Relaxed crystal structures

Pr2SiO4Te (Pbcm), relaxed in r2SCAN:
{"group": "Pbcm", "cell": {"a": 6.373, "b": 7.294, "c": 11.302}, "sites": [["Pr", "4d", 0.1124, 0.0405, 0.25], ["Pr", "4c", 0.6114, 0.25, 0], ["Si", "4c", 0.1127, 0.25, 0], ["O", "8e", 0.266, 0.0794, 0.0356], ["O", "8e", 0.953, 0.2712, 0.114], ["Te", "4d", 0.4023, 0.426, 0.25]]}

CuAlSi2O6 (C2/c), relaxed in r2SCAN:
{"group": "C2/c", "cell": {"a": 9.483, "b": 8.485, "c": 5.26, "beta": 109.49}, "sites": [["Cu", "4e", 0, 0.285, 0.25], ["Al", "4e", 0, 0.9058, 0.25], ["Si", "8f", 0.2924, 0.0934, 0.2471], ["O", "8f", 0.1091, 0.0773, 0.1367], ["O", "8f", 0.3603, 0.2667, 0.2832], ["O", "8f", 0.3546, 0.9864, 0.0482]]}

Li3CuAl4Si8O24 (P2), relaxed in r2SCAN:
{"group": "P2", "cell": {"a": 9.486, "b": 8.417, "c": 5.232, "beta": 110.16}, "sites": [["Cu", "1a", 0, 0.2846, 0], ["Li", "1b", 0, 0.7282, 0.5], ["Li", "1c", 0.5, 0.7722, 0], ["Li", "1d", 0.5, 0.2284, 0.5], ["Al", "1a", 0, 0.9057, 0], ["Al", "1b", 0, 0.0917, 0.5], ["Al", "1c", 0.5, 0.4067, 0], ["Al", "1d", 0.5, 0.5937, 0.5], ["Si", "2e", 0.294, 0.0935, 0.0071], ["Si", "2e", 0.2943, 0.9068, 0.508], ["Si", "2e", 0.7934, 0.5941, 0.0045], ["Si", "2e", 0.7928, 0.4063, 0.5008], ["O", "2e", 0.1095, 0.078, 0.8896], ["O", "2e", 0.1099, 0.9168, 0.3918], ["O", "2e", 0.6093, 0.5827, 0.8902], ["O", "2e", 0.6088, 0.4181, 0.3891], ["O", "2e", 0.3652, 0.2669, 0.051], ["O", "2e", 0.3655, 0.7335, 0.5505], ["O", "2e", 0.8651, 0.7667, 0.0491], ["O", "2e", 0.8598, 0.2312, 0.5336], ["O", "2e", 0.3567, 0.9848, 0.8119], ["O", "2e", 0.3557, 0.0155, 0.3112], ["O", "2e", 0.8549, 0.4881, 0.8032], ["O", "2e", 0.8558, 0.5155, 0.3074]]}

Na3AuAl4Si8O24 (P2), relaxed in r2SCAN:
{"group": "P2", "cell": {"a": 9.465, "b": 8.622, "c": 5.253, "beta": 107.64}, "sites": [["Au", "1a", 0, 0.2991, 0], ["Na", "1b", 0, 0.7008, 0.5], ["Na", "1c", 0.5, 0.799, 0], ["Na", "1d", 0.5, 0.2004, 0.5], ["Al", "1a", 0, 0.9027, 0], ["Al", "1b", 0, 0.0915, 0.5], ["Al", "1c", 0.5, 0.4052, 0], ["Al", "1d", 0.5, 0.5947, 0.5], ["Si", "2e", 0.2915, 0.0925, 0.9778], ["Si", "2e", 0.2916, 0.907, 0.479], ["Si", "2e", 0.7892, 0.5944, 0.9749], ["Si", "2e", 0.7886, 0.4079, 0.4717], ["O", "2e", 0.1107, 0.0662, 0.8743], ["O", "2e", 0.1104, 0.9242, 0.379], ["O", "2e", 0.6086, 0.5759, 0.8763], ["O", "2e", 0.6077, 0.4241, 0.3759], ["O", "2e", 0.3617, 0.2619, 0.0421], ["O", "2e", 0.3625, 0.738, 0.5429], ["O", "2e", 0.8613, 0.7624, 0.0396], ["O", "2e", 0.8565, 0.2364, 0.5231], ["O", "2e", 0.3549, 0.0055, 0.7585], ["O", "2e", 0.3533, 0.9947, 0.2582], ["O", "2e", 0.8496, 0.5117, 0.7468], ["O", "2e", 0.8505, 0.4998, 0.2569]]}

Li5CuSi3O9 (P21), relaxed in r2SCAN:
{"group": "P2_1", "cell": {"a": 9.357, "b": 4.7, "c": 9.536, "beta": 120.22}, "sites": [["Cu", "2a", 0.0818, 0.9742, 1.0085], ["Li", "2a", 0.7272, 0.9982, 0.2915], ["Li", "2a", 0.3999, 0.9984, 0.6244], ["Li", "2a", 0.064, 0.996, 0.6098], ["Li", "2a", 0.7239, 0.9977, 0.9355], ["Li", "2a", 0.3934, 0.9997, 0.2768], ["Si", "2a", 0.95, 0.4914, 0.7106], ["Si", "2a", 0.6126, 0.4954, 0.058], ["Si", "2a", 0.2798, 0.489, 0.3948], ["O", "2a", 0.0565, 0.415, 0.9008], ["O", "2a", 0.7033, 0.411, 0.2451], ["O", "2a", 0.38, 0.4109, 0.5839], ["O", "2a", 0.043, 0.4051, 0.616], ["O", "2a", 0.6975, 0.4087, 0.9541], ["O", "2a", 0.3678, 0.4108, 0.2928], ["O", "2a", 0.9068, 0.8376, 0.6863], ["O", "2a", 0.5767, 0.8468, 0.0376], ["O", "2a", 0.2384, 0.8396, 0.3766]]}

Cu2Si2O5 (C2), relaxed in r2SCAN:
{"group": "C2", "cell": {"a": 8.595, "b": 5.074, "c": 7.134, "beta": 112.85}, "sites": [["Cu", "4c", 0.2536, 0.25, 0.5039], ["Si", "4c", 0.1937, 0.0288, 0.0828], ["O", "2a", 0, 0.1281, 0], ["O", "4c", 0.3011, 0.246, 0.0184], ["O", "4c", 0.2737, 0.0016, 0.3284]]}

Li7Sr4CuSi4O16 (P2), relaxed in r2SCAN:
{"group": "P2", "cell": {"a": 7.324, "b": 6.683, "c": 7.33, "beta": 89.94}, "sites": [["Cu", "1a", 0, 0.0084, 0], ["Li", "1a", 0, 0.5, 0], ["Li", "1d", 0.5, -0.0003, 0.5], ["Li", "1d", 0.5, 0.4998, 0.5], ["Li", "1b", 0, 0.0007, 0.5], ["Li", "1b", 0, 0.5041, 0.5], ["Li", "1c", 0.5, -0.001, 0], ["Li", "1c", 0.5, 0.4977, 0], ["Si", "2e", 0.7479, 0.7468, 0.7477], ["Si", "2e", 0.7481, 0.2535, 0.2523], ["Sr", "2e", 0.752, 0.2504, 0.7495], ["Sr", "2e", 0.7504, 0.7501, 0.2478], ["O", "2e", 0.9321, 0.888, 0.7399], ["O", "2e", 0.5671, 0.892, 0.7502], ["O", "2e", 0.7494, 0.6053, 0.9308], ["O", "2e", 0.7472, 0.6047, 0.5651], ["O", "2e", 0.7424, 0.1112, 0.0682], ["O", "2e", 0.7495, 0.1085, 0.4327], ["O", "2e", 0.9307, 0.3958, 0.2513], ["O", "2e", 0.5651, 0.3947, 0.2511]]}

Li7Sr4CuSi4O16 (P-4), relaxed in r2SCAN:
{"group": "P-4", "cell": {"a": 7.326, "c": 6.684}, "sites": [["Cu", "1a", 0, 0, 0], ["Li", "1b", 0, 0, 0.5], ["Li", "1c", 0.5, 0.5, 0], ["Li", "1d", 0.5, 0.5, 0.5], ["Li", "2g", 0, 0.5, 0.0008], ["Li", "2g", 0, 0.5, 0.5033], ["Si", "4h", 0.7478, 0.7479, 0.7466], ["Sr", "4h", 0.7521, 0.75, 0.2501], ["O", "4h", 0.9319, 0.7412, 0.8884], ["O", "4h", 0.5672, 0.7498, 0.8917], ["O", "4h", 0.7491, 0.9308, 0.6048], ["O", "4h", 0.7481, 0.5651, 0.605]]}

Li5Sr3CuSi3O12 (P21), relaxed in r2SCAN:
{"group": "P2_1", "cell": {"a": 8.458, "b": 5.2, "c": 12.344, "beta": 94.95}, "sites": [["Cu", "2a", 0.0648, -0.0013, 0.9019], ["Li", "2a", 0.4171, 0.0015, 0.5835], ["Li", "2a", 0.7478, -0.0022, 0.2527], ["Li", "2a", 0.42, -0.0031, 0.0844], ["Li", "2a", 0.751, -0.001, 0.7516], ["Li", "2a", 0.0833, 0.0023, 0.416], ["Si", "2a", 0.7423, -0.0046, -0.0013], ["Si", "2a", 0.0823, 0.0034, 0.6629], ["Si", "2a", 0.4165, 0, 0.3336], ["Sr", "2a", 0.0866, -0.0001, 0.1654], ["Sr", "2a", 0.4152, -0.0035, 0.8338], ["Sr", "2a", 0.749, 0.0018, 0.501], ["O", "2a", 0.9028, 0.1678, 0.9826], ["O", "2a", 0.239, 0.1836, 0.6514], ["O", "2a", 0.5724, 0.1824, 0.3204], ["O", "2a", 0.7736, 0.831, 0.1117], ["O", "2a", 0.1185, 0.8124, 0.7697], ["O", "2a", 0.4506, 0.8203, 0.4427], ["O", "2a", 0.5912, 0.187, 0.0095], ["O", "2a", 0.9268, 0.1842, 0.6777], ["O", "2a", 0.2602, 0.183, 0.3457], ["O", "2a", 0.7068, 0.81, 0.8921], ["O", "2a", 0.0485, 0.8191, 0.5558], ["O", "2a", 0.3831, 0.8142, 0.2263]]}

K2Li13CuSi4O16 (C2/m), relaxed in r2SCAN:
{"group": "C2/m", "cell": {"a": 15.397, "b": 6.263, "c": 10.996, "beta": 134.61}, "sites": [["K", "2a", 0, 0, 0], ["K", "2b", 0, 0.5, 0], ["Cu", "2d", 0, 0.5, 0.5], ["Li", "2c", 0, 0, 0.5], ["Si", "4i", 0.2229, 0.5, 0.8048], ["Si", "4i", 0.5766, 0.5, 0.359], ["O", "4i", 0.1188, 0.5, 0.8076], ["O", "4i", 0.6641, 0.5, 0.5653], ["O", "4i", 0.1612, 0.5, 0.6042], ["O", "4i", 0.4343, 0.5, 0.2672], ["O", "8j", 0.3049, 0.2814, 0.8884], ["O", "8j", 0.5929, 0.2812, 0.2941], ["Li", "4i", 0.0737, 0.5, 0.3579], ["Li", "4i", 0.2848, 0.5, 0.2058], ["Li", "8j", 0.3929, 0.2587, 0.1259], ["Li", "8j", 0.7404, 0.2513, 0.3451]]}

Na4Li11Sr8CuSi8O32 (I-4), relaxed in r2SCAN:
{"group": "I-4", "cell": {"a": 10.526, "c": 13.429}, "sites": [["Cu", "2a", 0, 0, 0], ["Li", "2b", 0, 0, 0.5], ["Li", "2c", 0, 0.5, 0.25], ["Li", "2d", 0, 0.5, 0.75], ["Li", "4e", 0, 0, 0.2489], ["Li", "4f", 0, 0.5, 0.0006], ["Li", "8g", 0.2497, 0.2495, 0.2501], ["Na", "8g", 0.2511, 0.2527, -0.0047], ["Si", "8g", 0.253, 0.0004, 0.1303], ["Si", "8g", 0.25, 0.0003, 0.6292], ["Sr", "8g", 0.2502, -0.0018, 0.3735], ["Sr", "8g", 0.2496, -0.0003, 0.8735], ["O", "8g", 0.339, 0.0941, 0.2014], ["O", "8g", 0.1636, 0.9058, 0.1985], ["O", "8g", 0.3503, 0.9191, 0.06], ["O", "8g", 0.1582, 0.0871, 0.0607], ["O", "8g", 0.3365, 0.0949, 0.6998], ["O", "8g", 0.1624, 0.905, 0.6985], ["O", "8g", 0.3492, 0.9191, 0.5599], ["O", "8g", 0.1517, 0.0815, 0.5591]]}

Cd4Be3Si3O12Te (P-43n), relaxed in r2SCAN:
{"group": "P-43n", "cell": {"a": 8.59}, "sites": [["Te", "2a", 0, 0, 0], ["Cd", "8e", 0.1857, 0.1857, 0.1857], ["Be", "6c", 0.25, 0.5, 0], ["Si", "6d", 0.25, 0, 0.5], ["O", "24i", 0.1464, 0.1462, 0.4374]]}
